Relaxed structures from a DFT study of the Σ57 (558)[1-10] symmetric tilt grain boundary in bcc Ta

They can include metastable forms and reference structures, such as a clean host or a free molecule. Learned potentials proposed many of the starting structures, and made any amorphous part.

One form of the boundary (Ta88), relaxed in r2SCAN:
88
Lattice="4.6737 0 0 -2.3369 12.4754 0 0 0 27.3546" pbc="T T T"
Ta 2.337 7.534 0.126
Ta 2.337 10.412 0.383
Ta 0 0.8 0.484
Ta 0 3.62 0.692
Ta 0 6.446 1.263
Ta 0 9.283 1.666
Ta 0 12.142 1.789
Ta 2.337 2.517 1.935
Ta 2.337 5.387 2.427
Ta 2.337 8.179 2.92
Ta 2.337 11.021 3.114
Ta 0 1.383 3.228
Ta 0 4.244 3.451
Ta 0 7.133 4.154
Ta 2.337 0.267 4.528
Ta 0 9.917 4.465
Ta 2.337 3.129 4.705
Ta 2.337 6.135 5.426
Ta 2.337 8.905 5.774
Ta 2.337 11.67 5.88
Ta 0 1.975 5.968
Ta 0 4.767 6.011
Ta 0 7.894 7.017
Ta 0 10.666 7.235
Ta 2.337 0.967 7.256
Ta 2.337 3.85 7.368
Ta 0 5.58 8.441
Ta 0 0.031 8.636
Ta 2.337 9.772 8.63
Ta 0 2.795 8.654
Ta 2.337 7.091 8.961
Ta 2.337 1.569 10.016
Ta 2.337 4.398 9.994
Ta 0 8.382 10.13
Ta 0 11.224 10.06
Ta 0 5.594 11.065
Ta 0 2.713 11.395
Ta 2.337 12.33 11.444
Ta 2.337 9.498 11.514
Ta 2.337 6.707 12.064
Ta 2.337 3.822 12.643
Ta 2.337 0.941 12.742
Ta 0 10.577 12.835
Ta 0 7.781 13.204
Ta 0 4.941 13.804
Ta 0 2.063 14.06
Ta 2.337 11.676 14.162
Ta 2.337 8.855 14.369
Ta 2.337 6.029 14.941
Ta 2.337 3.192 15.343
Ta 2.337 0.334 15.466
Ta 0 9.959 15.612
Ta 0 7.089 16.104
Ta 0 4.297 16.598
Ta 0 1.455 16.792
Ta 2.337 11.093 16.905
Ta 2.337 8.231 17.129
Ta 2.337 5.342 17.831
Ta 2.337 2.558 18.143
Ta 0 12.208 18.206
Ta 0 9.346 18.382
Ta 0 6.34 19.104
Ta 0 3.571 19.452
Ta 0 0.806 19.557
Ta 2.337 10.5 19.645
Ta 2.337 7.709 19.688
Ta 2.337 4.582 20.695
Ta 2.337 1.809 20.912
Ta 0 11.508 20.934
Ta 0 8.626 21.046
Ta 2.337 6.895 22.119
Ta 0 2.703 22.307
Ta 2.337 9.68 22.331
Ta 2.337 12.445 22.313
Ta 0 5.384 22.639
Ta 2.337 1.251 23.737
Ta 0 8.078 23.671
Ta 0 10.906 23.693
Ta 2.337 4.094 23.807
Ta 2.337 6.881 24.742
Ta 0 0.145 25.121
Ta 2.337 9.762 25.072
Ta 0 2.978 25.192
Ta 0 5.768 25.742
Ta 0 8.653 26.32
Ta 0 11.534 26.419
Ta 2.337 1.899 26.512
Ta 2.337 4.695 26.881

One form of the boundary (Ta158), relaxed in r2SCAN:
158
Lattice="9.3474 0 0 2.3369 12.4754 0 0 0 24.6444" pbc="T T T"
Ta 7.01 11.176 0.157
Ta 2.337 11.244 0.387
Ta 4.673 1.599 0.885
Ta 9.348 1.566 0.895
Ta 4.669 4.392 1.191
Ta 9.354 4.39 1.17
Ta 9.355 7.229 1.247
Ta 4.668 7.231 1.256
Ta 4.663 10.093 1.423
Ta 9.361 10.09 1.421
Ta 2.284 0.554 2.117
Ta 7.063 0.552 2.117
Ta 2.323 3.341 2.484
Ta 7.027 3.337 2.479
Ta 2.335 6.15 2.598
Ta 7.016 6.12 2.584
Ta 7.012 8.916 2.637
Ta 2.339 9.01 2.703
Ta 7.01 11.758 2.729
Ta 2.338 11.955 3.347
Ta 4.672 2.286 3.692
Ta 9.352 2.33 3.774
Ta 4.667 5.087 3.931
Ta 9.356 5.093 3.94
Ta 4.664 7.891 3.954
Ta 9.362 7.89 3.952
Ta 4.743 10.75 4.046
Ta 9.281 10.75 4.043
Ta 4.679 0.04 5.227
Ta 2.356 4.07 5.337
Ta 6.994 4.057 5.328
Ta 7.015 6.848 5.334
Ta 2.34 9.823 5.347
Ta 2.163 1.271 5.357
Ta 7.194 1.271 5.353
Ta 2.337 6.92 5.352
Ta 7.014 9.63 5.354
Ta 4.703 11.054 6.611
Ta 9.327 11.057 6.613
Ta 4.673 2.586 6.741
Ta 4.672 5.428 6.738
Ta 9.352 5.454 6.745
Ta 4.67 8.24 6.716
Ta 9.356 8.245 6.721
Ta 9.351 2.651 6.778
Ta 2.341 12.262 7.358
Ta 7.013 12.164 7.798
Ta 2.341 9.334 8.002
Ta 2.334 6.467 8.124
Ta 7.017 6.469 8.124
Ta 7.012 9.305 8.08
Ta 2.334 3.651 8.169
Ta 7.016 3.657 8.165
Ta 2.269 0.853 8.595
Ta 7.084 0.853 8.596
Ta 4.653 10.438 9.252
Ta 9.374 10.436 9.254
Ta 4.67 7.561 9.424
Ta 9.355 7.558 9.439
Ta 4.676 4.728 9.489
Ta 9.348 4.719 9.518
Ta 4.676 1.95 9.713
Ta 9.349 1.9 9.785
Ta 2.339 11.576 10.322
Ta 7.014 11.542 10.44
Ta 2.339 8.699 10.71
Ta 2.333 5.834 10.83
Ta 7.017 5.828 10.837
Ta 7.012 8.671 10.755
Ta 2.318 2.996 10.967
Ta 7.031 2.998 10.97
Ta 2.283 0.165 11.5
Ta 7.067 0.165 11.501
Ta 4.656 9.812 11.989
Ta 9.367 9.807 11.993
Ta 4.673 4.136 12.221
Ta 4.671 6.971 12.158
Ta 9.35 6.955 12.168
Ta 9.347 4.089 12.303
Ta 4.675 1.3 12.479
Ta 9.348 1.232 12.709
Ta 2.336 10.91 13.217
Ta 7.011 10.876 13.207
Ta 2.33 8.086 13.492
Ta 7.015 8.083 13.513
Ta 2.329 5.246 13.57
Ta 7.016 5.244 13.578
Ta 2.324 2.385 13.743
Ta 7.022 2.382 13.745
Ta 4.621 11.923 14.439
Ta 9.4 11.922 14.439
Ta 4.657 9.138 14.801
Ta 9.361 9.135 14.807
Ta 9.35 6.326 14.92
Ta 4.668 6.355 14.906
Ta 9.345 3.465 15.025
Ta 4.672 3.56 14.96
Ta 4.674 0.717 15.051
Ta 9.346 0.521 15.669
Ta 7.012 10.189 16.014
Ta 2.332 10.146 16.096
Ta 2.323 4.586 16.274
Ta 7.021 4.584 16.276
Ta 2.329 7.382 16.262
Ta 7.018 7.388 16.253
Ta 2.403 1.726 16.365
Ta 6.941 1.726 16.368
Ta 7.005 12.435 17.549
Ta 9.345 2.652 17.67
Ta 4.671 2.846 17.677
Ta 4.67 5.627 17.656
Ta 9.347 5.555 17.674
Ta 4.69 8.419 17.651
Ta 9.328 8.405 17.659
Ta 4.49 11.204 17.676
Ta 9.521 11.204 17.679
Ta 2.357 1.419 18.935
Ta 6.981 1.421 18.933
Ta 2.328 4.23 19.043
Ta 7.014 4.236 19.039
Ta 2.333 7.022 19.067
Ta 7.012 7.047 19.06
Ta 2.333 9.825 19.1
Ta 7.011 9.89 19.063
Ta 9.344 0.214 19.681
Ta 4.671 0.311 20.12
Ta 9.343 3.141 20.324
Ta 4.672 3.17 20.402
Ta 4.667 6.007 20.446
Ta 9.35 6.009 20.446
Ta 4.668 8.818 20.487
Ta 9.35 8.825 20.491
Ta 4.6 11.622 20.918
Ta 9.416 11.622 20.917
Ta 2.311 2.039 21.576
Ta 7.031 2.037 21.574
Ta 7.014 4.915 21.746
Ta 2.329 4.918 21.761
Ta 7.008 7.747 21.811
Ta 2.336 7.757 21.84
Ta 7.008 10.525 22.035
Ta 2.336 10.576 22.108
Ta 9.346 0.899 22.644
Ta 4.671 0.934 22.762
Ta 9.346 3.777 23.032
Ta 4.672 3.804 23.077
Ta 4.667 6.647 23.159
Ta 9.352 6.641 23.152
Ta 4.653 9.478 23.293
Ta 9.367 9.479 23.289
Ta 4.617 12.31 23.823
Ta 9.401 12.31 23.822
Ta 2.317 2.669 24.315
Ta 7.028 2.663 24.311
Ta 2.334 5.52 24.49
Ta 7.014 5.504 24.481
Ta 7.011 8.339 24.543
Ta 2.338 8.386 24.625

One form of the boundary (Ta82), relaxed in r2SCAN:
82
Lattice="4.6737 0 0 -2.3369 12.4754 0 0 0 25.4925" pbc="T T T"
Ta 2.337 9.992 0.237
Ta 0 0.496 0.806
Ta 0 3.354 1.01
Ta 0 6.138 1.101
Ta 0 8.9 1.396
Ta 0 11.796 1.875
Ta 2.337 2.262 2.284
Ta 2.337 5.059 2.482
Ta 2.337 7.841 2.618
Ta 2.337 10.652 3.007
Ta 0 1.149 3.492
Ta 0 3.96 3.818
Ta 0 6.772 3.948
Ta 0 9.546 4.215
Ta 0 12.434 4.473
Ta 2.337 2.904 5.104
Ta 2.337 5.677 5.343
Ta 2.337 8.458 5.469
Ta 2.337 11.313 5.714
Ta 0 1.915 6.424
Ta 0 4.678 6.679
Ta 0 7.418 6.811
Ta 2.337 0.518 6.978
Ta 0 10.176 6.951
Ta 2.337 3.663 7.939
Ta 2.337 6.424 8.166
Ta 2.337 9.185 8.233
Ta 2.337 12.067 8.327
Ta 2.337 1.359 9.386
Ta 0 5.543 9.566
Ta 0 8.268 9.621
Ta 0 11.03 9.606
Ta 0 2.867 9.903
Ta 0 0.152 10.933
Ta 2.337 6.985 11.032
Ta 2.337 9.796 10.99
Ta 2.337 4.157 11.07
Ta 2.337 1.343 11.977
Ta 0 10.904 12.331
Ta 0 5.268 12.473
Ta 0 8.071 12.459
Ta 0 2.483 12.983
Ta 2.337 11.979 13.553
Ta 2.337 6.338 13.847
Ta 2.337 9.122 13.757
Ta 2.337 3.575 14.142
Ta 2.337 0.68 14.622
Ta 0 10.213 15.03
Ta 0 7.417 15.229
Ta 0 4.634 15.364
Ta 0 1.824 15.753
Ta 2.337 11.326 16.238
Ta 2.337 8.515 16.564
Ta 2.337 5.704 16.694
Ta 2.337 2.93 16.962
Ta 2.337 0.041 17.22
Ta 0 9.571 17.85
Ta 0 6.798 18.089
Ta 0 4.017 18.215
Ta 0 1.163 18.46
Ta 2.337 10.561 19.17
Ta 2.337 7.798 19.425
Ta 2.337 5.057 19.557
Ta 2.337 2.3 19.697
Ta 0 11.957 19.724
Ta 0 8.812 20.685
Ta 0 6.051 20.912
Ta 0 3.29 20.979
Ta 0 0.409 21.074
Ta 0 11.116 22.133
Ta 2.337 6.933 22.312
Ta 2.337 1.446 22.352
Ta 2.337 4.208 22.367
Ta 2.337 9.608 22.65
Ta 0 2.679 23.736
Ta 2.337 12.323 23.679
Ta 0 5.49 23.778
Ta 0 8.318 23.816
Ta 0 11.132 24.723
Ta 2.337 1.571 25.078
Ta 2.337 4.404 25.205
Ta 2.337 7.208 25.219

One form of the boundary (Ta84), relaxed in r2SCAN:
84
Lattice="4.6737 0 0 -2.3369 12.4754 0 0 0 26.1481" pbc="T T T"
Ta 2.337 8.587 0.392
Ta 2.337 11.535 0.875
Ta 0 1.977 1.037
Ta 0 4.769 1.218
Ta 0 7.526 1.58
Ta 0 10.376 2.046
Ta 2.337 0.845 2.26
Ta 2.337 3.713 2.526
Ta 2.337 6.481 2.835
Ta 2.337 9.258 3.207
Ta 2.337 12.162 3.483
Ta 0 2.629 3.783
Ta 0 5.409 4.134
Ta 0 8.201 4.461
Ta 0 11.024 4.722
Ta 2.337 1.482 4.889
Ta 2.337 4.371 5.427
Ta 2.337 7.112 5.791
Ta 2.337 9.904 5.956
Ta 0 0.344 6.131
Ta 0 3.362 6.668
Ta 0 6.11 7.098
Ta 0 8.858 7.275
Ta 2.337 2.039 7.419
Ta 0 11.668 7.387
Ta 2.337 5.088 8.344
Ta 2.337 7.857 8.615
Ta 0 1.077 8.74
Ta 2.337 10.642 8.655
Ta 2.337 2.806 9.853
Ta 0 6.967 10.025
Ta 0 9.699 10.033
Ta 0 12.468 10.015
Ta 0 4.297 10.362
Ta 0 1.568 11.351
Ta 2.337 11.193 11.395
Ta 2.337 5.562 11.537
Ta 2.337 8.379 11.463
Ta 2.337 2.767 12.447
Ta 0 12.317 12.708
Ta 0 9.444 12.843
Ta 0 6.648 12.956
Ta 0 3.888 13.466
Ta 0 0.94 13.949
Ta 2.337 10.498 14.111
Ta 2.337 7.707 14.292
Ta 2.337 4.949 14.654
Ta 2.337 2.099 15.12
Ta 0 11.631 15.334
Ta 0 8.762 15.6
Ta 0 5.994 15.91
Ta 0 3.217 16.281
Ta 0 0.313 16.557
Ta 2.337 9.847 16.857
Ta 2.337 7.066 17.208
Ta 2.337 4.275 17.535
Ta 2.337 1.451 17.796
Ta 0 10.993 17.963
Ta 0 8.104 18.501
Ta 0 5.364 18.865
Ta 0 2.571 19.03
Ta 2.337 12.132 19.205
Ta 2.337 9.114 19.742
Ta 2.337 6.365 20.173
Ta 2.337 3.618 20.349
Ta 2.337 0.807 20.461
Ta 0 10.437 20.493
Ta 0 7.388 21.418
Ta 0 1.833 21.729
Ta 0 4.618 21.689
Ta 2.337 11.398 21.815
Ta 0 9.669 22.927
Ta 2.337 0.008 23.089
Ta 2.337 2.777 23.107
Ta 2.337 5.508 23.099
Ta 2.337 8.179 23.436
Ta 2.337 10.908 24.425
Ta 0 1.283 24.469
Ta 0 4.096 24.537
Ta 0 6.913 24.611
Ta 0 9.709 25.521
Ta 2.337 0.159 25.783
Ta 2.337 3.031 25.917
Ta 2.337 5.828 26.03

The cleaved cell (Ta88, net moment 5.4 μB), relaxed in r2SCAN:
88
Lattice="4.6737 0 0 -2.3369 12.4754 0 0 0 40.3546" pbc="T T F"
Ta 0 6.037 6.979
Ta 0 3.249 7.239
Ta 0 0.425 7.515
Ta 2.337 10.065 7.787
Ta 2.337 7.217 7.973
Ta 2.337 4.507 8.258
Ta 2.337 1.679 8.578
Ta 0 11.315 8.82
Ta 0 8.388 9.012
Ta 0 5.505 9.569
Ta 0 2.691 9.848
Ta 2.337 12.334 10.1
Ta 2.337 9.5 10.358
Ta 2.337 6.659 10.722
Ta 2.337 3.821 11.103
Ta 2.337 0.961 11.376
Ta 0 10.579 11.595
Ta 0 7.729 11.892
Ta 0 4.898 12.341
Ta 0 2.077 12.623
Ta 2.337 11.702 12.846
Ta 2.337 8.834 13.084
Ta 2.337 5.973 13.516
Ta 2.337 3.159 13.911
Ta 2.337 0.336 14.125
Ta 0 9.954 14.315
Ta 0 7.051 14.713
Ta 0 4.245 15.184
Ta 0 1.426 15.416
Ta 2.337 11.067 15.588
Ta 2.337 8.179 15.796
Ta 2.337 5.295 16.425
Ta 2.337 2.53 16.754
Ta 0 12.189 16.868
Ta 0 9.309 17.034
Ta 0 6.318 17.637
Ta 0 3.543 18.067
Ta 0 0.776 18.199
Ta 2.337 7.628 18.349
Ta 2.337 10.45 18.299
Ta 2.337 4.557 19.315
Ta 2.337 1.777 19.539
Ta 0 11.466 19.583
Ta 0 8.575 19.685
Ta 2.337 6.855 20.79
Ta 0 2.678 20.938
Ta 2.337 12.422 20.948
Ta 2.337 9.654 20.966
Ta 0 5.349 21.286
Ta 0 8.061 22.306
Ta 0 10.894 22.33
Ta 2.337 1.241 22.37
Ta 2.337 4.07 22.449
Ta 2.337 6.858 23.396
Ta 2.337 9.756 23.692
Ta 0 0.142 23.763
Ta 0 2.966 23.842
Ta 0 5.741 24.399
Ta 0 8.651 24.93
Ta 0 11.555 25.052
Ta 2.337 1.896 25.159
Ta 2.337 4.671 25.551
Ta 2.337 7.531 26.098
Ta 2.337 10.447 26.332
Ta 0 0.822 26.48
Ta 0 3.622 26.758
Ta 0 6.422 27.265
Ta 0 9.292 27.603
Ta 0 12.173 27.793
Ta 2.337 2.538 27.984
Ta 2.337 5.339 28.459
Ta 2.337 8.164 28.826
Ta 2.337 11.024 29.048
Ta 0 1.424 29.255
Ta 0 4.256 29.617
Ta 0 7.083 30.023
Ta 0 9.926 30.322
Ta 2.337 0.296 30.53
Ta 2.337 3.112 30.772
Ta 2.337 5.978 31.375
Ta 2.337 8.91 31.601
Ta 2.337 11.753 31.813
Ta 0 2.116 32.088
Ta 0 4.802 32.398
Ta 0 7.641 32.598
Ta 0 10.498 32.893
Ta 2.337 0.854 33.124
Ta 2.337 3.635 33.375

The cleaved cell (Ta88, net moment 3.9 μB), relaxed in r2SCAN:
88
Lattice="4.6737 0 0 -2.3369 12.4754 0 0 0 40.3546" pbc="T T F"
Ta 2.337 4.86 6.825
Ta 2.337 2.092 7.033
Ta 0 11.81 7.435
Ta 0 6.104 7.851
Ta 0 3.343 8.081
Ta 0 0.507 8.377
Ta 2.337 10.133 8.713
Ta 2.337 7.12 8.926
Ta 2.337 4.341 9.392
Ta 2.337 1.543 9.641
Ta 0 11.216 9.94
Ta 0 8.36 10.019
Ta 0 5.507 10.565
Ta 0 2.646 10.911
Ta 2.337 12.272 11.183
Ta 2.337 9.414 11.326
Ta 2.337 6.623 11.722
Ta 2.337 3.803 12.128
Ta 2.337 0.95 12.424
Ta 0 10.537 12.624
Ta 0 7.698 12.911
Ta 0 4.874 13.36
Ta 0 2.036 13.687
Ta 2.337 11.67 13.913
Ta 2.337 8.812 14.121
Ta 2.337 5.946 14.548
Ta 2.337 3.124 14.957
Ta 2.337 0.293 15.173
Ta 0 9.91 15.372
Ta 0 7.014 15.741
Ta 0 4.221 16.215
Ta 0 1.4 16.456
Ta 2.337 11.031 16.621
Ta 2.337 8.142 16.82
Ta 2.337 5.256 17.453
Ta 2.337 2.491 17.797
Ta 0 12.143 17.909
Ta 0 9.26 18.077
Ta 0 6.275 18.676
Ta 0 3.505 19.104
Ta 0 0.736 19.24
Ta 2.337 10.414 19.338
Ta 2.337 7.595 19.382
Ta 2.337 4.522 20.344
Ta 2.337 1.736 20.577
Ta 0 11.434 20.624
Ta 0 8.549 20.719
Ta 2.337 6.827 21.82
Ta 0 2.638 21.969
Ta 2.337 9.627 22.002
Ta 2.337 12.389 21.989
Ta 0 5.31 22.306
Ta 0 8.012 23.343
Ta 2.337 1.183 23.412
Ta 0 10.837 23.381
Ta 2.337 4.016 23.474
Ta 2.337 6.797 24.411
Ta 2.337 9.694 24.729
Ta 0 0.076 24.808
Ta 0 2.894 24.869
Ta 0 5.679 25.4
Ta 0 8.623 25.974
Ta 0 11.503 26.112
Ta 2.337 1.834 26.201
Ta 2.337 4.607 26.56
Ta 2.337 7.48 27.12
Ta 2.337 10.388 27.411
Ta 0 0.756 27.544
Ta 0 3.558 27.784
Ta 0 6.364 28.237
Ta 0 9.257 28.655
Ta 0 12.112 28.84
Ta 2.337 2.464 29.02
Ta 2.337 5.297 29.413
Ta 2.337 8.156 29.825
Ta 2.337 11.015 30.117
Ta 0 1.371 30.323
Ta 0 4.178 30.637
Ta 0 6.992 30.961
Ta 0 9.895 31.485
Ta 2.337 0.36 31.617
Ta 2.337 3.176 31.872
Ta 2.337 5.99 32.267
Ta 2.337 8.721 32.54
Ta 2.337 11.587 32.666
Ta 0 1.924 32.933
Ta 0 4.723 33.274
Ta 0 7.514 33.529
